Relaxed structures from a DFT study of P on C's site at the intrinsic stacking fault on (111) in SiC (F-43m)

They can include metastable forms, forms that only their symmetry keeps from distorting, and reference structures, such as a clean host or a free molecule. Many lattices were held, and may come from another functional. Learned potentials proposed many of the starting structures, and made any amorphous part.

A periodic cell with the fault and a point defect at one site (131 C, 1 P and 132 Si atoms, charge +1), relaxed in r2SCAN:
264
Lattice="9.2362 -5.3325 0 0 10.6651 0 0 0 27.6685" pbc="T T T"
Si 4.62 -2.668 0.004
Si 7.699 -2.668 0.007
Si 0.001 -0.001 0.004
Si 3.079 -0.001 0.004
Si 6.159 -0.001 0.004
Si 1.54 2.665 0.004
Si 4.618 2.665 0.007
Si 7.697 2.665 0.004
Si 0.001 5.332 0.004
Si 3.079 5.332 0.004
Si 6.157 5.331 0.004
Si 1.54 7.999 0.007
C 4.619 -2.668 1.885
C 7.698 -2.668 1.886
C 0.001 -0.001 1.885
C 3.079 -0.001 1.885
C 6.158 -0.001 1.885
C 1.54 2.665 1.885
C 4.618 2.665 1.886
C 7.697 2.665 1.885
C 0 5.332 1.885
C 3.079 5.332 1.885
C 6.158 5.331 1.885
C 1.54 7.998 1.886
Si 6.158 -3.556 2.513
Si 1.54 -0.889 2.513
Si 4.619 -0.89 2.512
Si 7.698 -0.89 2.513
Si 0.001 1.776 2.513
Si 3.079 1.776 2.513
Si 6.158 1.776 2.513
Si 1.54 4.443 2.512
Si 4.619 4.443 2.513
Si 7.697 4.443 2.512
Si 0.001 7.109 2.513
Si 3.079 7.109 2.513
C 6.158 -3.556 4.395
C 1.54 -0.889 4.395
C 4.619 -0.89 4.394
C 7.697 -0.89 4.395
C 0.001 1.776 4.395
C 3.079 1.776 4.395
C 6.158 1.776 4.395
C 1.54 4.443 4.394
C 4.618 4.443 4.395
C 7.697 4.443 4.394
C 0 7.109 4.395
C 3.079 7.109 4.395
Si 7.697 -4.445 5.02
Si 3.079 -1.778 5.02
Si 6.158 -1.779 5.02
Si 1.54 0.888 5.021
Si 4.618 0.888 5.02
Si 7.697 0.888 5.02
Si 0.001 3.554 5.02
Si 3.079 3.554 5.02
Si 6.158 3.554 5.02
Si 1.54 6.22 5.02
Si 4.618 6.22 5.02
Si 0 8.887 5.02
C 7.697 -4.445 6.905
C 3.079 -1.778 6.905
C 6.158 -1.778 6.904
C 1.539 0.888 6.905
C 4.618 0.888 6.905
C 7.697 0.888 6.904
C 0 3.554 6.905
C 3.079 3.554 6.905
C 6.157 3.554 6.904
C 1.539 6.221 6.904
C 4.618 6.221 6.904
C 0 8.887 6.905
Si 4.618 -2.667 7.527
Si 7.697 -2.667 7.527
Si 0 -0.001 7.528
Si 3.079 -0.001 7.528
Si 6.158 -0.001 7.527
Si 1.539 2.665 7.528
Si 4.618 2.665 7.527
Si 7.697 2.665 7.527
Si 0 5.332 7.527
Si 3.079 5.332 7.527
Si 6.157 5.332 7.527
Si 1.54 7.998 7.527
C 4.617 -2.667 9.413
C 7.696 -2.667 9.415
C 0 0 9.415
C 3.078 0 9.415
C 6.157 0 9.413
C 1.539 2.666 9.415
C 4.618 2.666 9.415
C 7.697 2.665 9.413
C -0.001 5.332 9.413
C 3.079 5.332 9.413
C 6.157 5.333 9.413
C 1.539 7.998 9.415
Si 6.156 -3.555 10.034
Si 1.539 -0.889 10.035
Si 4.619 -0.89 10.033
Si 7.696 -0.889 10.034
Si 0 1.777 10.035
Si 3.079 1.777 10.035
Si 6.158 1.777 10.034
Si 1.539 4.444 10.033
Si 4.619 4.444 10.034
Si 7.696 4.443 10.033
Si 0 7.109 10.034
Si 3.079 7.109 10.034
C 6.155 -3.555 11.922
C 9.235 -3.555 11.925
C 4.62 -0.89 11.92
C 7.695 -0.888 11.922
C 3.079 1.778 11.925
C 6.159 1.778 11.922
C 1.539 4.446 11.92
C 4.619 4.445 11.922
C 7.694 4.443 11.92
C -0.001 7.108 11.922
C 3.079 7.109 11.922
C 1.539 9.775 11.925
Si 3.082 -1.78 12.543
Si 6.158 -1.778 12.549
Si 1.539 0.889 12.545
Si 4.622 0.887 12.542
Si 7.696 0.889 12.549
Si -0.001 3.56 12.542
Si 3.079 3.56 12.542
Si 6.156 3.555 12.549
Si 9.232 3.552 12.542
Si 1.539 6.222 12.549
Si 4.618 6.221 12.549
Si 7.692 6.219 12.542
C 6.158 -1.778 14.446
C 9.234 -1.768 14.435
C 1.539 0.889 14.449
C 4.626 0.885 14.435
C 7.696 0.889 14.446
C 9.228 3.549 14.435
C 3.08 3.565 14.435
C 6.156 3.555 14.446
C 1.539 6.223 14.446
C 4.617 6.222 14.446
C 7.687 6.218 14.435
C 3.086 8.882 14.435
Si 9.214 -3.542 15.034
Si 3.1 1.79 15.034
Si 1.539 9.751 15.034
Si 4.619 -0.89 15.067
Si 7.694 -0.886 15.07
Si 6.16 1.778 15.07
Si 9.234 1.775 15.07
Si 1.539 4.446 15.067
Si 4.62 4.447 15.07
Si 7.694 4.443 15.067
Si 3.079 7.107 15.07
Si 6.154 7.111 15.07
C 9.207 -3.538 16.927
C 3.107 1.794 16.927
C 1.539 9.744 16.927
C 6.155 -3.555 16.969
C 4.62 -0.89 16.968
C 7.696 -0.887 16.969
C 6.159 1.778 16.969
C 9.235 1.776 16.969
C 1.539 4.447 16.968
C 4.618 4.446 16.969
C 7.694 4.443 16.968
C 3.079 7.109 16.969
Si 1.539 0.889 17.321
Si 3.088 -1.783 17.588
Si 6.161 -1.779 17.595
Si 4.628 0.883 17.588
Si 7.696 0.889 17.593
Si 9.225 3.549 17.588
Si 0 3.567 17.588
Si 3.078 3.567 17.588
Si 6.153 3.553 17.595
Si 1.539 6.226 17.595
Si 4.618 6.222 17.593
Si 7.686 6.216 17.588
C 6.163 -1.781 19.487
C 9.213 -1.735 19.488
P 1.539 0.889 19.473
C 4.667 0.888 19.488
C 7.697 0.889 19.484
C 9.21 3.514 19.488
C 3.101 3.598 19.488
C 6.151 3.552 19.487
C 1.539 6.228 19.487
C 4.618 6.221 19.484
C 7.648 6.22 19.488
C 3.104 8.846 19.488
Si 7.693 -2.664 20.129
Si 6.191 -0.008 20.124
Si 9.226 0.034 20.124
Si 7.672 2.641 20.124
Si 4.622 2.669 20.129
Si 6.123 5.324 20.124
Si 3.088 5.367 20.124
Si 1.539 7.995 20.129
Si 4.642 7.973 20.124
Si 3.282 -0.117 20.206
Si 1.539 2.901 20.206
Si 9.033 5.215 20.206
C 4.625 -2.669 22.012
C 7.698 -2.667 22.01
C 6.164 -0.005 22.012
C 4.617 2.666 22.01
C 7.69 2.663 22.012
C 0.001 5.34 22.012
C 3.078 5.34 22.012
C 6.152 5.328 22.012
C 1.539 8 22.01
C 3.104 -0.015 22.052
C 1.54 2.695 22.052
C 9.211 5.318 22.052
Si 7.702 -0.888 22.648
Si 6.155 1.772 22.648
Si 9.233 1.782 22.648
Si 4.613 4.444 22.648
Si 3.082 7.114 22.648
Si 6.16 7.105 22.648
Si 9.227 -3.55 22.654
Si 4.643 -0.903 22.676
Si 3.088 1.782 22.654
Si 7.672 4.429 22.676
Si 1.54 4.472 22.676
Si 1.54 9.766 22.654
C 6.16 -3.557 24.528
C 1.54 -0.889 24.53
C 4.628 -0.895 24.544
C 7.7 -0.89 24.528
C 0 1.777 24.53
C 3.079 1.777 24.53
C 6.156 1.775 24.528
C 4.616 4.442 24.528
C 7.689 4.438 24.544
C 1.54 4.453 24.544
C 0 7.112 24.528
C 3.08 7.112 24.528
Si 3.081 -1.779 25.166
Si 6.165 -1.782 25.169
Si 1.54 0.888 25.162
Si 4.62 0.887 25.165
Si 7.697 0.888 25.16
Si 0.001 3.556 25.166
Si 3.079 3.556 25.166
Si 6.151 3.551 25.169
Si 9.235 3.554 25.166
Si 1.54 6.229 25.169
Si 4.619 6.221 25.16
Si 7.696 6.22 25.165
C 7.698 -4.445 27.044
C 3.079 -1.778 27.044
C 6.161 -1.78 27.045
C 1.54 0.888 27.041
C 4.619 0.888 27.044
C 7.697 0.888 27.04
C 0.001 3.554 27.044
C 3.079 3.554 27.044
C 6.155 3.552 27.045
C 1.54 6.224 27.045
C 4.619 6.22 27.04
C 0.001 8.887 27.044

A periodic cell with the fault and a point defect at one site (131 C, 1 P and 132 Si atoms, charge +1), relaxed in r2SCAN:
264
Lattice="9.2362 -5.3325 0 0 10.6651 0 0 0 27.6685" pbc="T T T"
Si 7.692 -2.664 0.005
Si 6.191 -0.008 -0.001
Si 9.226 0.034 -0.001
Si 7.672 2.641 -0.001
Si 4.621 2.669 0.005
Si 6.123 5.324 -0.001
Si 3.088 5.367 -0.001
Si 1.539 7.994 0.005
Si 4.642 7.973 -0.001
Si 3.284 -0.119 0.082
Si 1.539 2.903 0.082
Si 9.03 5.214 0.082
C 4.624 -2.669 1.887
C 7.697 -2.667 1.885
C 3.104 -0.015 1.927
C 6.163 -0.004 1.887
C 1.539 2.696 1.927
C 4.617 2.666 1.885
C 7.689 2.663 1.887
C 0 5.34 1.887
C 3.077 5.34 1.887
C 6.151 5.328 1.887
C 9.21 5.318 1.927
C 1.539 8 1.885
Si 9.226 -3.55 2.529
Si 7.701 -0.888 2.523
Si 3.087 1.783 2.529
Si 6.155 1.773 2.523
Si 9.232 1.782 2.523
Si 4.612 4.445 2.523
Si 3.081 7.114 2.523
Si 6.159 7.105 2.523
Si 1.539 9.766 2.529
Si 4.642 -0.903 2.551
Si 7.671 4.43 2.551
Si 1.539 4.473 2.551
C 6.159 -3.557 4.402
C 1.539 -0.889 4.404
C 4.627 -0.894 4.418
C 7.699 -0.889 4.402
C -0.001 1.778 4.404
C 3.078 1.778 4.404
C 6.155 1.776 4.402
C 9.235 1.78 4.402
C 4.615 4.443 4.402
C 7.687 4.439 4.418
C 1.539 4.455 4.418
C 3.079 7.113 4.402
Si 3.08 -1.778 5.039
Si 6.164 -1.781 5.042
Si 1.539 0.889 5.036
Si 4.619 0.888 5.039
Si 7.696 0.889 5.034
Si 0 3.557 5.039
Si 3.078 3.557 5.039
Si 6.15 3.551 5.042
Si 9.234 3.554 5.039
Si 1.539 6.23 5.042
Si 4.617 6.222 5.034
Si 7.695 6.22 5.039
C 7.697 -4.444 6.917
C 3.078 -1.777 6.917
C 6.16 -1.779 6.919
C 1.539 0.889 6.914
C 4.618 0.889 6.917
C 7.697 0.889 6.913
C 0 3.555 6.917
C 3.078 3.555 6.917
C 6.154 3.553 6.919
C 1.539 6.225 6.919
C 4.618 6.222 6.913
C 0 8.888 6.917
Si 4.619 -2.666 7.545
Si 7.698 -2.667 7.548
Si 0 0 7.546
Si 3.078 0 7.546
Si 6.158 0 7.545
Si 1.539 2.666 7.546
Si 4.616 2.666 7.548
Si 7.696 2.666 7.546
Si 0 5.334 7.545
Si 3.078 5.334 7.545
Si 6.156 5.332 7.545
Si 1.539 8.001 7.548
C 4.618 -2.666 9.426
C 7.698 -2.666 9.427
C 0 0.001 9.426
C 3.079 0.001 9.426
C 6.158 0 9.426
C 1.539 2.667 9.426
C 4.618 2.666 9.428
C 7.697 2.667 9.426
C 0 5.333 9.426
C 3.079 5.333 9.426
C 6.157 5.333 9.426
C 1.539 8 9.427
Si 6.158 -3.555 10.053
Si 1.539 -0.888 10.054
Si 4.618 -0.888 10.053
Si 7.697 -0.888 10.053
Si 0 1.778 10.054
Si 3.078 1.778 10.054
Si 6.157 1.778 10.053
Si 1.539 4.444 10.053
Si 4.618 4.444 10.053
Si 7.697 4.444 10.053
Si 0 7.111 10.053
Si 3.079 7.111 10.053
C 6.158 -3.555 11.935
C 1.54 -0.888 11.935
C 4.619 -0.888 11.935
C 7.697 -0.888 11.935
C 0.001 1.778 11.935
C 3.079 1.778 11.935
C 6.158 1.778 11.935
C 1.54 4.444 11.935
C 4.619 4.444 11.935
C 7.697 4.444 11.935
C 0 7.11 11.935
C 3.079 7.11 11.935
Si 7.697 -4.443 12.565
Si 3.079 -1.777 12.565
Si 6.158 -1.777 12.565
Si 1.54 0.889 12.566
Si 4.619 0.889 12.565
Si 7.697 0.889 12.565
Si 0 3.555 12.565
Si 3.079 3.555 12.565
Si 6.158 3.555 12.565
Si 1.54 6.222 12.565
Si 4.619 6.222 12.565
Si 0 8.888 12.565
C 7.697 -4.443 14.453
C 3.079 -1.777 14.453
C 6.158 -1.777 14.454
C 1.54 0.889 14.454
C 4.619 0.889 14.453
C 7.697 0.889 14.454
C 0 3.555 14.453
C 3.08 3.555 14.453
C 6.158 3.555 14.454
C 1.54 6.221 14.454
C 4.619 6.222 14.454
C 0.001 8.888 14.453
Si 6.158 -3.555 15.08
Si 1.54 -0.889 15.08
Si 4.618 -0.888 15.079
Si 7.697 -0.888 15.08
Si 0 1.778 15.08
Si 3.08 1.778 15.08
Si 6.158 1.778 15.08
Si 1.54 4.444 15.079
Si 4.619 4.444 15.08
Si 7.698 4.444 15.079
Si 0 7.11 15.08
Si 3.079 7.11 15.08
C 6.157 -3.554 16.972
C 1.54 -0.889 16.971
C 4.618 -0.888 16.97
C 7.697 -0.888 16.972
C 0 1.778 16.971
C 3.08 1.778 16.971
C 6.159 1.778 16.972
C 1.54 4.443 16.97
C 4.619 4.444 16.972
C 7.698 4.445 16.97
C 0.001 7.11 16.972
C 3.079 7.11 16.971
Si 7.697 -4.443 17.59
Si 3.08 -1.778 17.59
Si 6.156 -1.776 17.59
Si 1.54 0.889 17.59
Si 4.619 0.889 17.59
Si 7.698 0.889 17.593
Si 0 3.556 17.59
Si 3.08 3.556 17.59
Si 6.16 3.556 17.59
Si 1.54 6.219 17.59
Si 4.619 6.222 17.593
Si 0.001 8.887 17.59
C 7.696 -4.442 19.478
C 6.154 -1.775 19.477
C 9.235 -1.777 19.478
C 1.54 0.889 19.478
C 4.62 0.89 19.478
C 7.697 0.889 19.482
C 3.081 3.556 19.478
C 6.162 3.558 19.477
C 1.54 6.217 19.477
C 4.619 6.221 19.482
C 0.001 8.886 19.478
C 3.079 8.886 19.478
Si 4.617 -2.666 20.102
Si 7.691 -2.663 20.092
Si -0.001 -0.001 20.094
Si 3.081 -0.001 20.094
Si 6.157 0.001 20.102
Si 1.54 2.668 20.094
Si 4.624 2.67 20.092
Si 7.699 2.667 20.102
Si 0 5.332 20.102
Si 3.08 5.332 20.102
Si 6.159 5.334 20.102
Si 1.54 7.992 20.092
C 4.616 -2.666 21.995
C 7.684 -2.659 21.98
C 3.08 0 21.987
C 6.156 0.002 21.995
C 9.235 -0.002 21.995
C 1.539 2.668 21.987
C 4.631 2.674 21.98
C 7.699 2.667 21.995
C 3.08 5.33 21.995
C 6.159 5.335 21.995
C 9.235 5.332 21.987
C 1.539 7.984 21.98
Si 6.154 -3.553 22.615
Si 9.217 -3.544 22.579
Si 4.619 -0.889 22.614
Si 7.694 -0.887 22.615
Si 3.098 1.789 22.579
Si 6.161 1.779 22.615
Si 1.539 4.445 22.614
Si 4.621 4.446 22.615
Si 7.696 4.444 22.614
Si 0 7.107 22.615
Si 3.079 7.107 22.615
Si 1.539 9.755 22.579
C 6.155 -3.553 24.51
C 9.208 -3.539 24.469
C 4.62 -0.89 24.511
C 7.694 -0.888 24.51
C 3.106 1.793 24.469
C 6.159 1.779 24.51
C 1.539 4.446 24.511
C 4.62 4.445 24.51
C 7.694 4.443 24.511
C 0 7.108 24.51
C 3.078 7.108 24.51
C 1.539 9.745 24.469
Si 1.539 0.889 24.879
Si 3.089 -1.784 25.131
Si 6.16 -1.779 25.139
Si 4.628 0.883 25.131
Si 7.696 0.889 25.135
Si 9.226 3.549 25.131
Si -0.001 3.567 25.131
Si 3.079 3.567 25.131
Si 6.154 3.554 25.139
Si 1.539 6.225 25.139
Si 4.618 6.221 25.135
Si 7.686 6.216 25.131
C 6.163 -1.781 27.032
C 9.212 -1.735 27.032
P 1.539 0.889 27.026
C 4.666 0.888 27.032
C 7.696 0.889 27.028
C 9.21 3.513 27.032
C 3.101 3.598 27.032
C 6.151 3.552 27.032
C 1.539 6.228 27.032
C 4.618 6.221 27.028
C 7.648 6.22 27.032
C 3.103 8.846 27.032

A periodic cell with the fault and a point defect at one site (131 C, 1 P and 132 Si atoms, charge +1), relaxed in r2SCAN:
264
Lattice="9.2362 -5.3325 0 0 10.6651 0 0 0 27.6685" pbc="T T T"
C 4.624 -2.67 1.878
C 7.674 -2.624 1.878
P 0.001 -0.001 1.871
C 3.128 -0.002 1.878
C 6.158 -0.001 1.874
C 7.672 2.624 1.878
C 1.563 2.709 1.878
C 4.613 2.662 1.878
C 0.001 5.339 1.878
C 3.079 5.332 1.874
C 6.109 5.331 1.878
C 1.565 7.956 1.878
Si 6.154 -3.553 2.519
Si 4.653 -0.898 2.513
Si 7.688 -0.855 2.513
Si 3.083 1.779 2.519
Si 6.134 1.751 2.513
Si 4.584 4.435 2.513
Si 1.55 4.477 2.513
Si 0.001 7.105 2.519
Si 3.104 7.084 2.513
Si 1.745 -1.008 2.597
Si 0.001 2.014 2.596
Si 7.492 4.325 2.596
C 6.159 -3.556 4.399
C 1.566 -0.904 4.442
C 4.625 -0.893 4.401
C 7.698 -0.882 4.401
C 0 1.807 4.441
C 3.078 1.777 4.399
C 6.151 1.774 4.401
C 4.612 4.439 4.4
C 7.672 4.428 4.441
C 1.539 4.451 4.4
C 0 7.111 4.399
C 3.086 7.107 4.4
Si 7.688 -4.439 5.043
Si 6.163 -1.777 5.037
Si 1.549 0.894 5.043
Si 4.617 0.883 5.037
Si 7.694 0.893 5.037
Si 3.074 3.555 5.037
Si 1.543 6.225 5.037
Si 4.621 6.216 5.037
Si 0.001 8.877 5.043
Si 3.104 -1.792 5.065
Si 6.133 3.54 5.065
Si 0 3.583 5.065
C 7.697 -4.444 6.918
C 3.088 -1.783 6.932
C 6.161 -1.778 6.916
C 1.54 0.889 6.918
C 4.617 0.887 6.916
C 7.697 0.891 6.916
C 6.149 3.55 6.932
C 0 3.565 6.932
C 3.076 3.554 6.916
C 1.54 6.224 6.916
C 4.621 6.219 6.916
C 0.001 8.887 6.918
Si 0 0 7.55
Si 6.158 0 7.548
Si 3.079 5.332 7.548
Si 4.625 -2.67 7.556
Si 7.697 -2.665 7.553
Si 3.081 -0.001 7.553
Si 1.54 2.668 7.553
Si 4.612 2.662 7.556
Si 7.696 2.665 7.553
Si 0 5.34 7.556
Si 6.156 5.331 7.553
Si 1.542 7.998 7.553
C 4.621 -2.668 9.432
C 7.697 -2.666 9.43
C 0 0 9.428
C 3.079 0 9.43
C 6.158 0 9.428
C 1.539 2.666 9.43
C 4.615 2.665 9.432
C 7.697 2.667 9.43
C 0 5.336 9.432
C 3.079 5.333 9.427
C 6.158 5.332 9.43
C 1.54 7.999 9.43
Si 6.159 -3.556 10.061
Si 1.54 -0.888 10.059
Si 4.619 -0.889 10.059
Si 7.697 -0.888 10.059
Si 0 1.778 10.059
Si 3.078 1.777 10.061
Si 6.157 1.777 10.059
Si 1.54 4.445 10.059
Si 4.618 4.443 10.059
Si 7.697 4.444 10.059
Si 0.001 7.112 10.061
Si 3.08 7.11 10.059
C 6.159 -3.555 11.94
C 1.54 -0.888 11.939
C 4.619 -0.889 11.938
C 7.697 -0.888 11.938
C 0 1.778 11.939
C 3.078 1.777 11.94
C 6.158 1.777 11.938
C 1.54 4.444 11.938
C 4.618 4.444 11.938
C 7.697 4.444 11.939
C 0.001 7.111 11.94
C 3.079 7.11 11.938
Si 7.697 -4.444 12.571
Si 3.079 -1.777 12.571
Si 6.158 -1.778 12.571
Si 1.539 0.889 12.571
Si 4.618 0.889 12.571
Si 7.697 0.889 12.571
Si 0 3.555 12.571
Si 3.079 3.555 12.571
Si 6.158 3.555 12.571
Si 1.54 6.222 12.571
Si 4.619 6.221 12.571
Si 0.001 8.888 12.571
C 7.697 -4.444 14.457
C 3.079 -1.777 14.457
C 6.158 -1.777 14.457
C 1.54 0.889 14.457
C 4.619 0.889 14.457
C 7.697 0.889 14.457
C 0 3.555 14.457
C 3.079 3.555 14.457
C 6.158 3.555 14.457
C 1.54 6.222 14.457
C 4.619 6.221 14.457
C 0.001 8.888 14.457
Si 6.158 -3.555 15.086
Si 1.54 -0.889 15.086
Si 4.619 -0.889 15.086
Si 7.697 -0.889 15.086
Si 0 1.778 15.086
Si 3.079 1.778 15.086
Si 6.158 1.777 15.086
Si 1.54 4.444 15.086
Si 4.618 4.444 15.086
Si 7.697 4.444 15.086
Si 0.001 7.11 15.086
Si 3.079 7.11 15.086
C 6.158 -3.555 16.975
C 1.54 -0.889 16.975
C 4.619 -0.889 16.975
C 7.697 -0.889 16.975
C 0.001 1.777 16.975
C 3.08 1.777 16.975
C 6.158 1.777 16.975
C 1.54 4.443 16.975
C 4.619 4.444 16.975
C 7.698 4.444 16.975
C 0.001 7.11 16.975
C 3.079 7.11 16.975
Si 7.698 -4.444 17.597
Si 3.079 -1.778 17.596
Si 6.158 -1.778 17.597
Si 1.54 0.889 17.597
Si 4.619 0.889 17.597
Si 7.697 0.888 17.597
Si 0.001 3.554 17.596
Si 3.08 3.555 17.597
Si 6.159 3.555 17.596
Si 1.54 6.221 17.597
Si 4.619 6.221 17.597
Si 0.001 8.887 17.597
C 7.697 -4.444 19.483
C 3.079 -1.777 19.482
C 6.157 -1.778 19.483
C 1.541 0.889 19.483
C 4.62 0.889 19.483
C 7.698 0.888 19.483
C 0.001 3.554 19.482
C 3.08 3.555 19.483
C 6.159 3.555 19.482
C 1.54 6.22 19.483
C 4.618 6.221 19.483
C 0.001 8.887 19.483
Si 4.617 -2.666 20.104
Si 7.697 -2.666 20.103
Si 0.001 0 20.103
Si 3.08 0 20.104
Si 6.158 0 20.106
Si 1.541 2.666 20.104
Si 4.621 2.667 20.104
Si 7.698 2.665 20.104
Si 0.001 5.33 20.104
Si 3.08 5.332 20.106
Si 6.158 5.332 20.103
Si 1.54 7.998 20.104
C 4.615 -2.664 21.992
C 7.696 -2.666 21.992
C 0.001 -0.001 21.992
C 3.081 0.001 21.993
C 6.158 -0.001 21.997
C 1.542 2.666 21.993
C 4.623 2.668 21.992
C 7.698 2.664 21.993
C 0.001 5.327 21.992
C 3.08 5.332 21.997
C 6.157 5.333 21.992
C 1.54 7.997 21.993
Si 6.152 -3.552 22.606
Si 1.542 -0.89 22.608
Si 4.618 -0.888 22.616
Si 7.697 -0.89 22.616
Si 0.001 1.779 22.608
Si 3.086 1.78 22.607
Si 6.16 1.777 22.616
Si 1.541 4.442 22.616
Si 4.62 4.444 22.616
Si 7.696 4.442 22.608
Si 0.001 7.103 22.607
Si 3.078 7.11 22.616
C 6.146 -3.548 24.494
C 1.542 -0.89 24.501
C 4.617 -0.887 24.51
C 7.697 -0.892 24.51
C 0.001 1.779 24.501
C 3.092 1.784 24.494
C 6.161 1.777 24.51
C 1.541 4.441 24.51
C 4.62 4.445 24.51
C 7.696 4.442 24.501
C 0.001 7.095 24.494
C 3.077 7.11 24.51
Si 7.679 -4.433 25.093
Si 3.08 -1.779 25.129
Si 6.155 -1.776 25.129
Si 1.559 0.899 25.093
Si 4.622 0.89 25.129
Si 7.697 0.884 25.129
Si 0.001 3.555 25.129
Si 3.083 3.557 25.129
Si 6.157 3.554 25.129
Si 1.541 6.217 25.129
Si 4.615 6.222 25.129
Si 0.001 8.865 25.093
C 7.67 -4.428 26.983
C 3.081 -1.779 27.026
C 6.156 -1.777 27.025
C 1.567 0.904 26.983
C 4.62 0.889 27.025
C 7.698 0.886 27.025
C 0.001 3.557 27.026
C 3.081 3.555 27.025
C 6.156 3.553 27.026
C 1.54 6.219 27.025
C 4.617 6.222 27.025
C 0.001 8.855 26.983
Si 0 0 27.393
Si 7.697 -2.655 27.645
Si 3.09 -0.006 27.645
Si 6.158 -0.001 27.65
Si 1.54 2.678 27.645
Si 7.687 2.659 27.645
Si 3.079 5.332 27.65
Si 6.148 5.326 27.645
Si 1.55 7.992 27.645
Si 4.622 -2.669 27.654
Si 4.616 2.664 27.654
Si 0.001 5.335 27.654
